Relaxed structures from a DFT study of randomly placed Si atoms on Ru sites in Ru (P63/mmc); 6.2 per 100 lattice sites

They can include metastable forms, forms that only their symmetry keeps from distorting, and reference structures, such as a clean host or a free molecule. Many lattices were held, and may come from another functional. Learned potentials proposed many of the starting structures, and made any amorphous part.

A periodic cell (180 Ru and 12 Si atoms), relaxed in PBEsol with the lattice free:
192
Lattice="5.3625 -9.2769 -8.4753 10.7197 -0.0122 8.4853 -5.3554 -9.289 8.493" pbc="T T T"
Ru 5.363 -10.811 -5.282
Ru 4.021 -8.502 -5.311
Ru 6.688 -8.52 -5.319
Ru 2.7 -12.382 -3.161
Ru 5.376 -12.38 -3.193
Ru 6.713 -10.051 -3.2
Ru 4.032 -10.049 -3.199
Ru 9.386 -10.045 -3.191
Ru 2.676 -7.728 -3.191
Ru 5.366 -7.722 -3.2
Ru 8.033 -7.72 -3.206
Ru 4.025 -5.436 -3.194
Si 2.708 -15.433 -1.065
Si 5.354 -10.817 -1.131
Si 1.348 -8.586 -1.055
Ru 4.048 -8.497 -1.057
Ru 6.668 -8.5 -1.059
Si 9.406 -8.45 -1.126
Ru 12.08 -8.519 -1.056
Ru 2.66 -6.241 -1.052
Ru 8.043 -6.222 -1.062
Ru 1.332 -3.857 -1.057
Ru 1.36 -13.135 -1.047
Ru 4.032 -13.081 -1.048
Ru 6.693 -13.084 -1.023
Ru 2.712 -10.821 -1.039
Ru 8.057 -10.775 -1.033
Ru 10.688 -10.789 -1.03
Si 5.33 -6.169 -1.034
Ru 4.015 -3.874 -1.049
Ru 8.067 -7.839 1.049
Ru 5.369 -3.108 1.038
Ru 0.004 -17.022 1.077
Ru 2.68 -17.001 1.09
Ru 1.363 -14.696 1.077
Ru 4.027 -14.722 1.084
Ru 6.722 -14.716 1.067
Si 5.351 -12.46 1.147
Ru 0.013 -12.384 1.103
Ru 2.668 -12.359 1.073
Ru 8.075 -12.378 1.086
Ru 10.706 -12.4 1.073
Ru 1.348 -10.053 1.094
Ru 4.047 -10.092 1.087
Ru 6.659 -10.111 1.051
Ru 12.079 -10.057 1.065
Ru 14.723 -10.059 1.065
Ru 2.678 -7.773 1.072
Ru 10.717 -7.772 1.067
Ru 0.012 -7.73 1.092
Ru 5.37 -7.741 1.088
Ru 13.401 -7.738 1.081
Ru 1.334 -5.433 1.059
Ru 4.025 -5.43 1.074
Ru 6.714 -5.428 1.068
Ru 9.383 -5.441 1.067
Ru 0 -3.099 1.061
Ru 2.683 -3.101 1.066
Ru 1.346 -0.768 1.059
Si 9.402 -10.107 1.154
Ru 4.03 -17.808 3.216
Ru 0.005 -15.478 3.209
Ru 2.688 -15.472 3.175
Ru 5.359 -15.469 3.196
Ru 8.044 -15.474 3.204
Ru 4.016 -13.161 3.236
Ru 6.704 -13.161 3.217
Ru 9.407 -13.163 3.198
Ru 12.063 -13.174 3.181
Ru -1.334 -13.147 3.185
Ru 1.329 -13.147 3.195
Ru 10.723 -10.85 3.213
Ru 0.001 -10.841 3.191
Ru 2.689 -10.829 3.199
Ru 5.362 -10.849 3.217
Ru 8.045 -10.843 3.219
Ru 13.413 -10.839 3.188
Ru -1.333 -8.506 3.194
Ru 1.337 -8.496 3.182
Ru 4.034 -8.508 3.205
Ru 6.71 -8.528 3.192
Ru 9.373 -8.516 3.221
Ru 12.072 -8.536 3.207
Ru 0.013 -6.179 3.188
Ru 2.681 -6.196 3.197
Ru 5.352 -6.193 3.167
Ru 8.057 -6.216 3.18
Ru 10.717 -6.207 3.206
Ru 13.399 -6.193 3.178
Si -1.338 -3.874 3.188
Ru 1.375 -3.883 3.176
Ru 4 -3.883 3.196
Si 6.702 -3.883 3.176
Ru 9.381 -3.892 3.183
Ru 2.683 -1.553 3.154
Ru 5.37 -1.544 3.175
Ru 5.368 -17.019 5.282
Ru 8.041 -17.028 5.314
Ru 1.333 -14.724 5.307
Ru 4.023 -14.711 5.338
Ru 6.705 -14.712 5.324
Ru 9.381 -14.708 5.319
Ru 12.073 -14.717 5.322
Ru -2.682 -12.372 5.307
Si 0.008 -12.369 5.32
Ru 2.676 -12.371 5.312
Ru 5.351 -12.389 5.304
Ru 8.048 -12.385 5.332
Ru 10.732 -12.393 5.333
Ru -1.352 -10.053 5.306
Ru 1.355 -10.058 5.31
Ru 4.018 -10.06 5.337
Ru 6.708 -10.059 5.326
Ru 9.388 -10.068 5.303
Ru 12.082 -10.067 5.299
Ru 2.675 -7.75 5.295
Ru -2.668 -7.744 5.29
Ru 0.005 -7.733 5.319
Ru 5.371 -7.741 5.296
Ru 8.044 -7.741 5.314
Ru 10.753 -7.728 5.325
Ru -1.33 -5.407 5.316
Ru 1.341 -5.409 5.303
Ru 4.022 -5.421 5.321
Ru 6.707 -5.41 5.324
Ru 9.379 -5.42 5.282
Ru 12.052 -5.426 5.306
Ru 2.687 -3.085 5.323
Ru 5.367 -3.102 5.305
Ru 8.038 -3.11 5.32
Ru 10.733 -3.102 5.302
Ru 6.696 -0.781 5.311
Ru 9.367 -17.799 7.43
Ru 5.346 -15.465 7.439
Ru 8.058 -15.483 7.435
Ru 4.018 -13.17 7.439
Ru 6.701 -13.17 7.435
Ru 9.394 -13.147 7.434
Ru -2.677 -10.859 7.426
Ru 10.734 -10.86 7.443
Ru -0.008 -10.84 7.439
Ru 2.682 -10.849 7.412
Ru 5.353 -10.839 7.43
Ru 8.054 -10.831 7.437
Ru -4.025 -8.506 7.421
Ru -1.328 -8.506 7.444
Ru 1.343 -8.515 7.415
Ru 4.023 -8.515 7.432
Ru 6.718 -8.512 7.426
Ru 9.406 -8.499 7.43
Ru 0.012 -6.192 7.429
Ru 2.66 -6.179 7.422
Ru 5.376 -6.197 7.422
Ru 8.023 -6.198 7.444
Si 10.672 -6.122 7.436
Ru 4.019 -3.866 7.431
Ru 6.695 -3.859 7.405
Ru 9.385 -3.85 7.438
Ru 8.042 -1.565 7.422
Ru 10.731 -1.532 7.431
Ru 10.717 -15.49 7.456
Ru 1.339 -13.161 7.465
Ru 9.383 -14.703 9.549
Si 4.02 -10.076 9.544
Ru 9.365 -10.071 9.542
Ru 2.663 -7.725 9.549
Ru 4.019 -5.427 9.53
Ru 9.376 -5.41 9.55
Ru 8.044 -3.106 9.534
Ru 6.689 -14.721 9.568
Ru 2.688 -12.413 9.558
Ru 5.356 -12.407 9.554
Ru 8.036 -12.386 9.562
Ru -1.318 -10.065 9.555
Ru 1.343 -10.056 9.563
Ru 6.709 -10.057 9.561
Ru 5.377 -7.752 9.564
Ru 0.008 -7.735 9.553
Ru 8.047 -7.745 9.55
Ru 6.685 -5.429 9.553
Ru 6.689 -13.165 11.675
Ru 2.678 -10.829 11.674
Ru 5.354 -10.843 11.685
Ru 8.043 -10.841 11.68
Ru 1.345 -8.526 11.666
Ru 4.017 -8.548 11.678
Ru 6.714 -8.507 11.67
Ru 5.361 -6.208 11.675
Ru 8.031 -6.199 11.697
Ru 4.018 -10.075 13.778
Ru 6.706 -10.063 13.794
Ru 5.359 -7.75 13.801

A periodic cell (180 Ru and 12 Si atoms), relaxed in PBEsol with the lattice free:
192
Lattice="-8.0388 9.278 -4.2416 -2.678 4.6402 12.7246 10.7272 9.2863 0.0011" pbc="T T T"
Ru -6.7 8.49 -3.189
Ru -5.359 10.823 -3.174
Ru -2.683 10.83 -3.187
Ru -4.023 13.15 -3.179
Ru -1.322 13.153 -3.192
Ru 0.007 15.47 -3.178
Ru 2.69 15.472 -3.19
Ru 1.36 17.779 -3.185
Si -3.964 5.361 -1.116
Ru -1.325 5.418 -1.065
Ru 1.334 5.443 -1.058
Ru -5.335 7.673 -1.064
Ru -2.692 7.738 -1.054
Ru -0.025 7.724 -1.073
Ru 2.684 7.745 -1.059
Ru -6.694 10.04 -1.064
Ru -1.36 10.027 -1.071
Ru -4.014 10.056 -1.07
Ru 6.739 10.053 -1.062
Ru -5.371 12.358 -1.073
Ru -0.004 12.408 -1.065
Ru 2.678 12.355 -1.055
Ru 8.06 12.369 -1.062
Ru -1.33 14.685 -1.062
Ru 1.36 14.682 -1.055
Ru 0.003 17.007 -1.07
Si 2.672 17.035 -1.063
Si 1.225 10.069 -1.042
Si 4.14 10.087 -1.041
Ru -2.672 12.368 -1.039
Ru 5.337 12.411 -1.041
Ru 4.055 14.691 -1.049
Ru 2.674 6.194 1.047
Ru -2.689 10.819 1.046
Ru 2.687 10.805 1.025
Ru 8.03 10.85 1.047
Ru -4.021 13.151 1.043
Ru -1.342 17.8 1.049
Ru 0.003 1.556 1.07
Ru -1.343 3.872 1.061
Ru 1.332 3.87 1.058
Ru -2.767 6.184 1.051
Ru -0.029 6.195 1.079
Ru 5.362 6.186 1.078
Ru -6.735 8.514 1.063
Ru -4.008 8.52 1.055
Ru -1.342 8.507 1.056
Ru 1.348 8.516 1.058
Ru 4.025 8.518 1.076
Ru 6.708 8.51 1.055
Ru -8.026 10.822 1.051
Ru -5.366 10.82 1.054
Ru -0.01 10.829 1.093
Ru 5.381 10.824 1.074
Ru -6.709 13.146 1.053
Ru -1.353 13.146 1.061
Ru 1.33 13.141 1.055
Ru 4.001 13.132 1.065
Ru 6.657 13.241 1.075
Ru -2.672 15.468 1.061
Ru 0.024 15.465 1.055
Ru 2.663 15.495 1.069
Si 5.264 15.527 1.091
Ru 1.346 17.793 1.092
Ru -0.003 3.093 3.195
Si -3.966 5.385 3.248
Ru -1.342 5.403 3.179
Ru 1.328 5.419 3.173
Ru 4.014 5.424 3.181
Ru -5.343 7.743 3.178
Ru -2.681 7.739 3.176
Ru -0.012 7.748 3.178
Ru 2.679 7.731 3.184
Ru 5.38 7.735 3.182
Ru -6.668 10.023 3.197
Ru -1.328 10.038 3.176
Ru -4.025 10.06 3.18
Ru 1.344 10.058 3.154
Ru 4.031 10.073 3.158
Ru 6.717 10.057 3.191
Ru 9.375 10.081 3.167
Ru -5.364 12.349 3.177
Si -8.017 12.36 3.156
Si -2.706 12.379 3.165
Ru 0.003 12.357 3.19
Ru 2.666 12.376 3.161
Ru 5.331 12.365 3.168
Ru 8.061 12.362 3.178
Ru -4.009 14.71 3.177
Ru -1.332 14.708 3.178
Ru 1.364 14.689 3.187
Ru 4.062 14.689 3.175
Ru -2.673 17.014 3.186
Ru 0.007 17.012 3.183
Ru 2.686 17.017 3.172
Ru 1.329 19.337 3.197
Ru -1.353 3.856 5.29
Ru -2.663 6.202 5.327
Ru 0.011 6.188 5.31
Ru 2.67 6.198 5.296
Ru -4.012 8.492 5.305
Ru -1.331 8.502 5.3
Ru 1.345 8.516 5.293
Ru 4.021 8.512 5.288
Ru -8.031 10.834 5.297
Ru -5.338 10.826 5.305
Si 0.012 10.814 5.301
Ru 2.7 10.834 5.3
Ru 5.353 10.813 5.306
Ru 8.044 10.834 5.298
Ru -2.684 10.851 5.314
Ru -9.363 13.14 5.304
Ru -6.7 13.139 5.319
Ru -3.998 13.152 5.314
Ru -1.337 13.162 5.331
Ru 1.367 13.158 5.318
Si 4.025 13.151 5.302
Ru 6.723 13.159 5.322
Ru -5.355 15.474 5.305
Ru -2.656 15.451 5.307
Ru 0.017 15.462 5.294
Ru 2.677 15.453 5.292
Ru 5.401 15.489 5.324
Ru -4.018 17.797 5.301
Ru -1.328 17.787 5.311
Ru 1.362 17.775 5.326
Ru 4.032 17.79 5.3
Ru -0.007 20.121 5.304
Ru -1.323 5.418 7.442
Ru 1.346 5.43 7.431
Ru -5.349 7.726 7.409
Ru -2.657 7.723 7.445
Ru 0.007 7.737 7.422
Ru 2.689 7.708 7.435
Ru -4.005 10.049 7.406
Ru -6.687 10.051 7.434
Ru -1.323 10.059 7.43
Ru 1.351 10.057 7.44
Ru 4.022 10.052 7.411
Ru 6.712 10.053 7.436
Ru -8.035 12.368 7.4
Ru -5.351 12.378 7.421
Ru -2.672 12.379 7.417
Ru 0.012 12.359 7.423
Ru 2.705 12.366 7.442
Ru 5.378 12.38 7.431
Ru 8.044 12.366 7.449
Ru -6.698 14.702 7.424
Ru -4.018 14.703 7.421
Ru -1.322 14.698 7.448
Ru 1.351 14.696 7.444
Ru 4.042 14.69 7.415
Ru 6.715 14.702 7.401
Ru -5.356 17.021 7.442
Ru -2.674 17.018 7.41
Ru 0.022 17.01 7.424
Ru 2.692 17.014 7.388
Ru -1.332 19.334 7.43
Ru 1.354 19.328 7.404
Ru 0.016 21.657 7.459
Ru -4.009 8.508 9.54
Ru -8 10.812 9.515
Ru -5.347 10.827 9.498
Ru -2.684 10.818 9.538
Ru 0.008 10.836 9.521
Ru -4.018 13.149 9.531
Ru 4.038 13.148 9.516
Ru -1.322 13.174 9.545
Ru 1.344 13.163 9.545
Ru -2.672 15.471 9.533
Ru 2.689 15.485 9.537
Si 5.376 15.471 9.515
Ru -1.336 17.792 9.538
Si 1.343 17.806 9.53
Ru 4.032 17.79 9.531
Ru -2.671 6.194 9.561
Ru -0.008 6.191 9.551
Ru -1.334 8.515 9.557
Ru 1.351 8.508 9.552
Ru 2.698 10.839 9.553
Ru 5.37 10.824 9.56
Ru -6.71 13.13 9.553
Ru 6.702 13.149 9.551
Ru 0.033 15.43 9.572
Ru -1.334 5.414 11.671
Ru -2.676 7.738 11.682
Ru 0.004 7.737 11.654
Ru 1.331 10.08 11.662
Ru 4.019 10.074 11.655
Ru 2.698 12.382 11.658
Ru 5.37 12.376 11.66
Ru 6.682 14.713 11.673

A periodic cell (180 Ru and 12 Si atoms), relaxed in PBEsol with the lattice free:
192
Lattice="1.3341 -2.3323 12.72 -12.0683 -6.9601 0.0133 6.7104 -11.6022 -4.2333" pbc="T T T"
Ru -5.355 -17.019 -3.167
Ru -2.676 -17.015 -3.171
Ru -1.343 -14.697 -3.173
Ru 1.343 -14.705 -3.189
Si 2.678 -12.371 -3.181
Ru 5.383 -12.364 -3.184
Ru 4.045 -10.053 -3.178
Ru -4.018 -14.694 -3.146
Ru -0.009 -12.357 -3.142
Ru -2.68 -15.466 -1.071
Ru -4.021 -13.155 -1.065
Ru 4.031 -13.168 -1.069
Ru -1.333 -13.142 -1.056
Ru 1.341 -13.132 -1.055
Ru 2.7 -10.862 -1.059
Ru -8.044 -10.829 -1.079
Ru 5.369 -10.846 -1.068
Ru -4.023 -8.503 -1.06
Ru 4.029 -8.504 -1.056
Ru 0.002 -6.189 -1.053
Ru 1.348 -3.87 -1.074
Ru -4.022 -17.805 -1.039
Ru -5.347 -15.468 -1.045
Ru -0.021 -15.483 -1.048
Ru -6.701 -13.145 -1.045
Ru -5.36 -10.825 -1.048
Ru -2.683 -10.823 -1.026
Ru 0.001 -10.849 -1.032
Ru -6.698 -8.509 -1.042
Ru -1.339 -8.505 -1.031
Ru 1.347 -8.515 -1.046
Ru -2.681 -6.185 -1.046
Ru 2.698 -6.194 -1.049
Ru 2.697 -12.39 1.041
Ru -1.339 -5.385 1.047
Ru -2.695 -3.104 1.049
Ru 0.014 -3.083 1.033
Ru -5.363 -17.028 1.095
Ru -2.686 -17.02 1.079
Ru -6.723 -14.688 1.07
Si -4.031 -14.713 1.073
Ru -1.335 -14.686 1.067
Ru 1.315 -14.703 1.077
Si -8.051 -12.373 1.085
Ru -5.352 -12.371 1.074
Ru -2.693 -12.361 1.07
Si 0.021 -12.383 1.063
Ru 5.357 -12.388 1.052
Ru -9.396 -10.066 1.061
Ru -6.681 -10.065 1.077
Ru -4.009 -10.05 1.067
Ru 1.37 -10.054 1.059
Ru 4.026 -10.06 1.064
Ru -1.371 -10.048 1.072
Ru 2.697 -7.775 1.073
Ru -10.732 -7.743 1.073
Ru -8.041 -7.748 1.067
Ru -5.37 -7.737 1.084
Ru -2.672 -7.723 1.087
Ru 0.004 -7.735 1.086
Ru -6.707 -5.4 1.065
Ru -4.007 -5.388 1.082
Ru 1.33 -5.404 1.059
Si -1.222 -3.8 3.117
Ru -4.03 -17.814 3.201
Si -1.343 -17.8 3.184
Ru -5.345 -15.462 3.183
Ru -2.681 -15.456 3.192
Ru 2.686 -15.473 3.152
Ru -0.017 -15.444 3.193
Ru -4.016 -13.166 3.199
Ru -1.319 -13.151 3.207
Ru 1.333 -13.166 3.214
Ru 4.023 -13.18 3.17
Ru 6.697 -13.165 3.196
Ru -6.702 -13.146 3.228
Ru 0.017 -10.851 3.188
Ru -8.036 -10.837 3.198
Ru -5.352 -10.832 3.194
Si -2.691 -10.816 3.217
Ru 2.676 -10.834 3.177
Ru 5.382 -10.846 3.157
Ru -9.388 -8.517 3.186
Ru -6.69 -8.499 3.194
Ru -4.002 -8.461 3.19
Ru 1.34 -8.507 3.171
Ru 4.028 -8.518 3.185
Ru -1.34 -8.447 3.201
Ru -8.053 -6.195 3.21
Ru -5.38 -6.2 3.183
Ru 0.002 -6.189 3.189
Ru 2.689 -6.19 3.187
Ru -2.637 -6.098 3.249
Si -4.15 -3.865 3.191
Ru 1.371 -3.89 3.184
Ru 0.013 -1.517 3.182
Ru -2.684 -3.179 5.23
Ru -4.035 -19.364 5.328
Si -5.378 -17.008 5.293
Ru -2.675 -17.014 5.324
Ru -0.037 -17.02 5.308
Ru -6.735 -14.707 5.326
Ru -4.006 -14.7 5.298
Ru -1.343 -14.7 5.315
Ru 1.345 -14.71 5.318
Ru 4.022 -14.696 5.327
Ru -8.047 -12.395 5.291
Ru -5.369 -12.38 5.315
Ru -2.687 -12.369 5.33
Ru 0.002 -12.379 5.295
Ru 2.685 -12.377 5.295
Ru 5.37 -12.404 5.294
Ru -9.394 -10.082 5.319
Ru -6.703 -10.054 5.315
Ru -1.333 -10.082 5.308
Ru 1.354 -10.088 5.306
Ru 4.015 -10.059 5.292
Ru -4.011 -10.033 5.323
Ru -10.746 -7.753 5.316
Si 0.056 -7.834 5.321
Ru -8.059 -7.727 5.298
Ru -5.351 -7.738 5.318
Ru -2.69 -7.729 5.324
Ru 2.701 -7.745 5.311
Ru -6.709 -5.426 5.302
Ru -4.092 -5.407 5.341
Ru 1.315 -5.441 5.305
Ru 0.001 -3.109 5.293
Si -1.365 -5.405 5.38
Ru -4.039 -17.782 7.446
Ru -1.343 -17.801 7.412
Ru -5.34 -15.488 7.45
Ru -2.68 -15.473 7.439
Ru 0.007 -15.478 7.436
Ru 2.686 -15.468 7.406
Si -6.698 -13.154 7.42
Ru -4.016 -13.165 7.442
Ru -1.357 -13.157 7.44
Ru 1.336 -13.154 7.424
Ru 4.018 -13.169 7.428
Ru 6.706 -13.165 7.423
Ru -8.044 -10.825 7.431
Ru -5.381 -10.803 7.429
Ru -2.679 -10.837 7.409
Ru -0.001 -10.842 7.425
Ru 2.69 -10.834 7.415
Ru 5.369 -10.824 7.438
Ru -9.404 -8.533 7.436
Ru -6.703 -8.51 7.44
Ru -4.035 -8.525 7.442
Ru 1.34 -8.525 7.449
Ru 4.007 -8.517 7.429
Ru -5.375 -6.202 7.449
Ru 0.005 -6.223 7.435
Ru 2.667 -6.21 7.424
Ru -1.36 -3.881 7.428
Ru 1.346 -3.873 7.402
Ru -1.345 -8.511 7.45
Ru -2.7 -6.2 7.455
Ru -5.376 -17.037 9.537
Ru -1.322 -14.701 9.545
Ru -8.048 -12.391 9.544
Ru -5.381 -12.386 9.541
Ru -0.007 -12.38 9.532
Ru 2.66 -12.391 9.547
Ru 4.014 -10.07 9.544
Ru -0.009 -7.748 9.548
Ru -4.033 -5.418 9.542
Ru -1.355 -5.431 9.522
Ru 1.334 -5.433 9.545
Ru -0.002 -3.111 9.546
Ru -6.708 -14.711 9.593
Ru -4.024 -14.708 9.56
Ru -2.683 -12.386 9.562
Ru -9.399 -10.051 9.551
Ru -6.709 -10.064 9.559
Ru -4.025 -10.066 9.555
Ru -1.346 -10.074 9.557
Ru 1.35 -10.091 9.568
Ru -2.69 -7.753 9.566
Ru -8.059 -7.736 9.565
Ru -5.367 -7.748 9.567
Ru 2.677 -7.748 9.557
Ru 1.339 -3.876 11.64
Ru -8.051 -10.839 11.67
Ru -9.394 -8.516 11.681
Ru -6.707 -8.526 11.686
Ru -4.029 -8.516 11.679
Ru -5.378 -6.193 11.671
Ru -2.688 -6.208 11.668
Ru -0.009 -6.199 11.672
Ru -1.357 -3.874 11.654
